Relaxed crystal structures

ReFeSi (Pm), relaxed in r2SCAN:
{"group": "Pm", "cell": {"a": 5.138, "b": 4.022, "c": 7.572, "beta": 100.73}, "sites": [["Re", "1a", 0, 0, 0], ["Re", "1a", 0.0651, 0, 0.3366], ["Re", "1b", 0.227, 0.5, 0.7826], ["Re", "1b", 0.7995, 0.5, 0.4752], ["Fe", "1a", 0.4798, 0, 0.6199], ["Fe", "1a", 0.5438, 0, 0.2884], ["Fe", "1b", 0.3262, 0.5, 0.1387], ["Fe", "1b", 0.7344, 0.5, 0.818], ["Si", "1a", 0.4823, 0, 0.9391], ["Si", "1a", 0.9515, 0, 0.6597], ["Si", "1b", 0.3228, 0.5, 0.4671], ["Si", "1b", 0.8197, 0.5, 0.1514]]}

MnFeGe (P3m1), relaxed in r2SCAN:
{"group": "P3m1", "cell": {"a": 4.224, "c": 5.19}, "sites": [["Mn", "1a", 0, 0, 0], ["Mn", "1b", "1/3", "2/3", 0.2872], ["Fe", "1a", 0, 0, 0.5006], ["Fe", "1c", "2/3", "1/3", 0.7135], ["Ge", "1b", "1/3", "2/3", 0.7691], ["Ge", "1c", "2/3", "1/3", 0.233]]}

TcFeSi (P3m1), relaxed in r2SCAN:
{"group": "P3m1", "cell": {"a": 4.094, "c": 5.108}, "sites": [["Tc", "1a", 0, 0, 0], ["Tc", "1b", "1/3", "2/3", 0.3384], ["Fe", "1a", 0, 0, 0.5156], ["Fe", "1c", "2/3", "1/3", 0.6859], ["Si", "1b", "1/3", "2/3", 0.8232], ["Si", "1c", "2/3", "1/3", 0.1934]]}

ReFeSi (P3m1), relaxed in r2SCAN:
{"group": "P3m1", "cell": {"a": 4.119, "c": 5.111}, "sites": [["Re", "1a", 0, 0, 0], ["Re", "1b", "1/3", "2/3", 0.3315], ["Fe", "1a", 0, 0, 0.5157], ["Fe", "1c", "2/3", "1/3", 0.6811], ["Si", "1b", "1/3", "2/3", 0.8179], ["Si", "1c", "2/3", "1/3", 0.1869]]}
